Relaxed structures from a DFT study of interstitial He at the coherent twin boundary on (111) in Cu (Fm-3m)

They can include metastable forms and reference structures, such as a clean host or a free molecule. Learned potentials proposed many of the starting structures, and made any amorphous part.

A guest at one site (Cu192He), relaxed in r2SCAN:
193
Lattice="7.5852 -4.3793 0 0 8.7586 0 0 0 33.0426" pbc="T T T"
He 2.528 1.459 0.609
Cu 5.057 -2.92 2.082
Cu 1.266 -0.73 2.064
Cu 3.791 -0.73 2.064
Cu 6.317 -0.728 2.066
Cu 0.001 1.461 2.064
Cu 5.056 1.461 2.064
Cu 1.263 3.647 2.064
Cu 3.794 3.647 2.064
Cu 6.325 3.652 2.066
Cu 0 5.839 2.082
Cu 2.528 5.834 2.066
Cu 2.528 1.459 2.418
Cu 2.528 -1.45 4.135
Cu 5.071 -1.467 4.141
Cu 6.334 0.721 4.141
Cu 0.009 2.914 4.135
Cu 5.048 2.914 4.135
Cu 7.571 2.912 4.141
Cu 1.265 5.124 4.141
Cu 3.792 5.124 4.141
Cu 6.308 5.1 4.141
Cu 1.216 0.702 4.222
Cu 3.841 0.702 4.222
Cu 2.528 2.975 4.222
Cu 3.795 -2.18 6.204
Cu 6.328 -2.197 6.204
Cu 2.528 -0.003 6.235
Cu 5.075 -0.011 6.23
Cu 1.262 2.191 6.235
Cu 3.795 2.191 6.235
Cu 6.314 2.182 6.204
Cu 0.01 4.377 6.204
Cu 2.528 4.4 6.23
Cu 5.047 4.377 6.204
Cu 7.567 4.369 6.23
Cu 1.262 6.578 6.204
Cu 5.057 -2.92 8.271
Cu 7.583 -2.922 8.285
Cu 3.796 -0.731 8.285
Cu 6.328 -0.734 8.277
Cu 2.528 1.459 8.291
Cu 5.059 1.457 8.285
Cu 6.314 3.645 8.277
Cu 1.265 3.652 8.285
Cu 3.792 3.652 8.285
Cu 0 5.839 8.271
Cu 2.528 5.847 8.277
Cu 1.261 8.028 8.285
Cu 6.319 -2.19 10.342
Cu 2.528 -0.002 10.346
Cu 5.059 -0.001 10.344
Cu 1.263 2.19 10.346
Cu 3.794 2.19 10.346
Cu 6.323 2.189 10.342
Cu -0.001 4.38 10.342
Cu 2.528 4.381 10.344
Cu 5.058 4.38 10.342
Cu 7.584 4.378 10.344
Cu 1.263 6.567 10.342
Cu 3.793 6.567 10.342
Cu 6.321 -3.649 12.401
Cu 5.056 -1.46 12.401
Cu 7.584 -1.459 12.4
Cu 1.264 0.729 12.401
Cu 3.793 0.729 12.401
Cu 6.321 0.73 12.401
Cu 2.528 2.92 12.401
Cu 5.058 2.92 12.4
Cu 1.264 5.108 12.401
Cu 3.793 5.108 12.401
Cu 0.001 7.298 12.401
Cu 2.528 7.297 12.4
Cu 5.057 -2.92 14.459
Cu 1.265 -0.73 14.458
Cu 3.792 -0.73 14.458
Cu 6.32 -0.73 14.458
Cu 0 1.46 14.458
Cu 2.528 1.459 14.458
Cu 5.057 1.46 14.458
Cu 1.264 3.649 14.458
Cu 3.793 3.649 14.458
Cu 6.322 3.649 14.458
Cu 0 5.839 14.459
Cu 2.528 5.838 14.458
Cu 3.792 -2.19 16.516
Cu 6.321 -2.19 16.516
Cu 0 0 16.516
Cu 2.528 0 16.516
Cu 5.057 0 16.516
Cu 1.265 2.189 16.516
Cu 3.792 2.189 16.516
Cu 6.321 2.19 16.516
Cu 0 4.379 16.516
Cu 2.528 4.379 16.516
Cu 5.057 4.379 16.516
Cu 1.265 6.569 16.516
Cu 6.321 -3.65 18.574
Cu 2.528 -1.46 18.574
Cu 5.057 -1.46 18.574
Cu 1.264 0.729 18.574
Cu 3.793 0.729 18.574
Cu 6.321 0.73 18.574
Cu 0 2.919 18.574
Cu 2.528 2.919 18.574
Cu 5.057 2.919 18.574
Cu 1.264 5.109 18.574
Cu 3.793 5.109 18.574
Cu 0 7.298 18.574
Cu 5.057 -2.92 20.632
Cu 1.264 -0.73 20.632
Cu 3.793 -0.73 20.632
Cu 6.321 -0.73 20.631
Cu 0 1.459 20.632
Cu 2.528 1.459 20.632
Cu 5.057 1.459 20.632
Cu 1.264 3.649 20.632
Cu 3.793 3.649 20.632
Cu 6.321 3.649 20.631
Cu 0 5.839 20.632
Cu 2.528 5.839 20.631
Cu 3.792 -2.19 22.689
Cu 6.321 -2.19 22.689
Cu 0 -0.001 22.689
Cu 2.528 -0.001 22.688
Cu 5.057 -0.001 22.689
Cu 1.263 2.19 22.688
Cu 3.794 2.19 22.688
Cu 6.321 2.19 22.689
Cu 0 4.379 22.689
Cu 2.528 4.379 22.689
Cu 5.057 4.379 22.689
Cu 1.264 6.568 22.689
Cu 1.265 0.73 24.748
Cu 3.792 0.73 24.748
Cu 2.528 2.919 24.748
Cu 6.321 -3.648 24.752
Cu 5.056 -1.461 24.752
Cu 6.321 0.731 24.752
Cu -0.001 2.92 24.752
Cu 5.058 2.92 24.752
Cu 1.263 5.108 24.752
Cu 3.794 5.108 24.752
Cu 0.001 7.298 24.752
Cu 2.528 7.298 24.752
Cu 6.318 -2.188 26.817
Cu 0.003 0.001 26.809
Cu 2.528 0 26.811
Cu 5.054 0.001 26.809
Cu 7.582 0.002 26.817
Cu 1.264 2.189 26.811
Cu 3.792 2.189 26.811
Cu 6.324 2.191 26.817
Cu 2.528 4.376 26.809
Cu 5.06 4.381 26.817
Cu 1.264 6.565 26.817
Cu 3.793 6.565 26.817
Cu 5.057 -2.92 28.888
Cu 1.266 -0.731 28.866
Cu 3.791 -0.731 28.866
Cu 6.304 -0.72 28.869
Cu 0 1.461 28.866
Cu 2.528 1.459 28.87
Cu 5.057 1.461 28.866
Cu 1.263 3.648 28.866
Cu 3.794 3.648 28.866
Cu 6.338 3.659 28.869
Cu 0 5.839 28.888
Cu 2.528 5.819 28.869
Cu 7.537 -1.432 30.883
Cu 1.269 0.732 30.935
Cu 3.788 0.732 30.935
Cu 2.528 2.914 30.935
Cu 5.105 2.947 30.883
Cu 2.528 7.243 30.883
Cu 6.337 -3.634 30.951
Cu 5.035 -1.454 30.951
Cu 6.305 0.745 30.951
Cu 1.258 5.087 30.951
Cu 3.798 5.087 30.951
Cu 0.022 7.304 30.951
Cu 2.528 -0.253 32.897
Cu 1.045 2.316 32.897
Cu 4.012 2.316 32.897
Cu 6.264 -2.171 33.034
Cu 0.021 0.012 33.027
Cu 5.036 0.012 33.027
Cu 7.541 0.04 33.034
Cu 6.378 2.208 33.034
Cu 2.528 4.355 33.027
Cu 5.101 4.419 33.034
Cu 1.252 6.51 33.034
Cu 3.805 6.51 33.034

A guest at one site (Cu192He), relaxed in r2SCAN:
193
Lattice="7.5852 -4.3793 0 0 8.7586 0 0 0 33.0426" pbc="T T T"
He 1.264 0.73 1.03
Cu 3.778 -0.722 2.058
Cu 6.305 -0.709 2.063
Cu 7.574 1.435 2.063
Cu 5.083 1.463 2.063
Cu 1.264 3.632 2.058
Cu 3.808 3.67 2.063
Cu 6.335 3.658 2.058
Cu 2.538 5.815 2.063
Cu 5.03 5.842 2.063
Cu 7.449 -2.842 2.195
Cu 2.664 1.538 2.195
Cu 1.264 7.872 2.195
Cu 5.068 -1.467 4.138
Cu 1.264 0.73 4.144
Cu 6.321 0.73 4.144
Cu 5.044 2.912 4.138
Cu 1.264 5.123 4.138
Cu 3.792 5.109 4.144
Cu 2.552 -1.466 4.173
Cu 3.809 0.712 4.173
Cu 0.007 2.943 4.173
Cu 2.521 2.943 4.173
Cu 7.561 2.914 4.173
Cu 6.304 5.091 4.173
Cu 3.799 -2.191 6.213
Cu 6.323 -2.192 6.215
Cu 0 0 6.221
Cu 2.528 0 6.222
Cu 5.061 -0.006 6.213
Cu 1.264 2.189 6.222
Cu 3.789 2.188 6.215
Cu 6.313 2.188 6.213
Cu 0.002 4.386 6.213
Cu 2.526 4.386 6.213
Cu 5.052 4.374 6.213
Cu 1.264 6.572 6.215
Cu 1.264 -0.73 8.281
Cu 3.794 -0.732 8.279
Cu 6.322 -0.731 8.278
Cu 0 1.459 8.281
Cu 2.527 1.459 8.281
Cu 5.055 1.458 8.278
Cu 7.584 1.461 8.278
Cu 3.791 3.649 8.277
Cu 6.318 3.648 8.279
Cu 1.264 3.652 8.279
Cu 2.528 5.84 8.278
Cu 5.057 5.838 8.277
Cu 6.32 -2.19 10.342
Cu 2.528 -0.001 10.343
Cu 5.057 0 10.341
Cu 7.584 0 10.341
Cu 1.264 2.19 10.343
Cu 3.792 2.189 10.342
Cu 6.32 2.189 10.341
Cu 2.528 4.379 10.341
Cu 5.056 4.379 10.341
Cu 7.584 4.379 10.343
Cu 1.264 6.569 10.342
Cu 3.792 6.568 10.341
Cu 5.056 -1.46 12.399
Cu 7.584 -1.46 12.4
Cu 1.264 0.729 12.4
Cu 3.793 0.73 12.4
Cu 6.32 0.729 12.4
Cu 2.528 2.92 12.4
Cu 5.056 2.919 12.399
Cu 7.584 2.918 12.4
Cu 1.264 5.109 12.399
Cu 3.792 5.109 12.4
Cu 6.32 5.109 12.4
Cu 2.528 7.298 12.4
Cu 5.056 -2.919 14.458
Cu 1.264 -0.73 14.457
Cu 3.792 -0.73 14.458
Cu 6.32 -0.731 14.458
Cu -0.001 1.459 14.457
Cu 2.528 1.459 14.457
Cu 5.056 1.46 14.458
Cu 1.264 3.649 14.458
Cu 3.792 3.649 14.458
Cu 6.32 3.649 14.458
Cu 0 5.838 14.458
Cu 2.527 5.838 14.458
Cu 3.792 -2.19 16.516
Cu 6.32 -2.19 16.516
Cu -0.001 0 16.516
Cu 2.528 0 16.516
Cu 5.056 -0.001 16.516
Cu 1.264 2.189 16.516
Cu 3.792 2.189 16.516
Cu 6.32 2.189 16.516
Cu -0.001 4.379 16.516
Cu 2.528 4.379 16.516
Cu 5.056 4.379 16.516
Cu 1.264 6.568 16.516
Cu 6.32 -3.65 18.574
Cu 5.056 -1.46 18.574
Cu 1.264 0.729 18.575
Cu 3.792 0.73 18.574
Cu 6.32 0.729 18.575
Cu -0.001 2.919 18.574
Cu 2.528 2.919 18.575
Cu 5.056 2.919 18.574
Cu 1.264 5.109 18.574
Cu 3.792 5.109 18.575
Cu -0.001 7.298 18.574
Cu 2.528 7.298 18.574
Cu 5.056 -2.919 20.633
Cu 1.264 -0.73 20.633
Cu 3.792 -0.73 20.633
Cu 6.32 -0.73 20.633
Cu -0.001 1.46 20.633
Cu 2.528 1.459 20.633
Cu 5.056 1.46 20.633
Cu 1.264 3.65 20.633
Cu 3.792 3.649 20.633
Cu 6.32 3.649 20.633
Cu 0 5.838 20.633
Cu 2.527 5.839 20.633
Cu 6.32 -2.19 22.691
Cu 2.529 -0.001 22.69
Cu 5.056 0 22.69
Cu 7.584 -0.001 22.69
Cu 1.264 2.19 22.69
Cu 3.792 2.19 22.691
Cu 6.321 2.189 22.69
Cu 2.529 4.379 22.69
Cu 5.056 4.38 22.69
Cu 7.584 4.379 22.69
Cu 1.264 6.568 22.691
Cu 3.792 6.568 22.69
Cu 6.321 -3.649 24.753
Cu 5.055 -1.459 24.753
Cu 7.584 -1.46 24.753
Cu 1.264 0.73 24.751
Cu 3.792 0.73 24.754
Cu 6.321 0.73 24.755
Cu 2.528 2.919 24.753
Cu 5.058 2.92 24.753
Cu 1.264 5.108 24.753
Cu 3.792 5.109 24.755
Cu 0 7.298 24.753
Cu 2.528 7.298 24.753
Cu 3.791 -2.189 26.818
Cu 6.318 -2.188 26.816
Cu 0 0 26.814
Cu 2.527 0 26.814
Cu 5.055 0.001 26.818
Cu 1.264 2.189 26.814
Cu 3.795 2.191 26.816
Cu 6.322 2.19 26.818
Cu -0.001 4.377 26.818
Cu 2.528 4.377 26.818
Cu 5.058 4.38 26.818
Cu 1.264 6.566 26.816
Cu 5.052 -2.914 28.876
Cu 1.264 -0.73 28.868
Cu 3.789 -0.728 28.875
Cu 6.314 -0.729 28.876
Cu 0 1.459 28.868
Cu 2.528 1.459 28.868
Cu 5.061 1.465 28.876
Cu 1.264 3.646 28.875
Cu 3.799 3.651 28.876
Cu 6.323 3.651 28.875
Cu 0.002 5.832 28.876
Cu 2.526 5.832 28.876
Cu 6.304 -3.632 30.917
Cu 7.561 -1.454 30.917
Cu 1.264 0.73 30.946
Cu 3.809 0.747 30.917
Cu 6.321 0.73 30.946
Cu 2.552 2.925 30.917
Cu 3.792 5.109 30.946
Cu 0.007 7.275 30.917
Cu 2.521 7.275 30.917
Cu 5.044 -1.453 30.952
Cu 5.069 2.926 30.952
Cu 1.264 5.095 30.952
Cu 2.662 -0.078 32.895
Cu 1.264 2.344 32.895
Cu 7.451 4.302 32.895
Cu 6.335 -2.198 33.032
Cu 5.082 -0.003 33.027
Cu 7.575 0.024 33.027
Cu 3.778 2.181 33.032
Cu 6.305 2.169 33.027
Cu 2.538 4.403 33.027
Cu 5.031 4.376 33.027
Cu 3.808 6.548 33.027
Cu 1.264 6.585 33.032
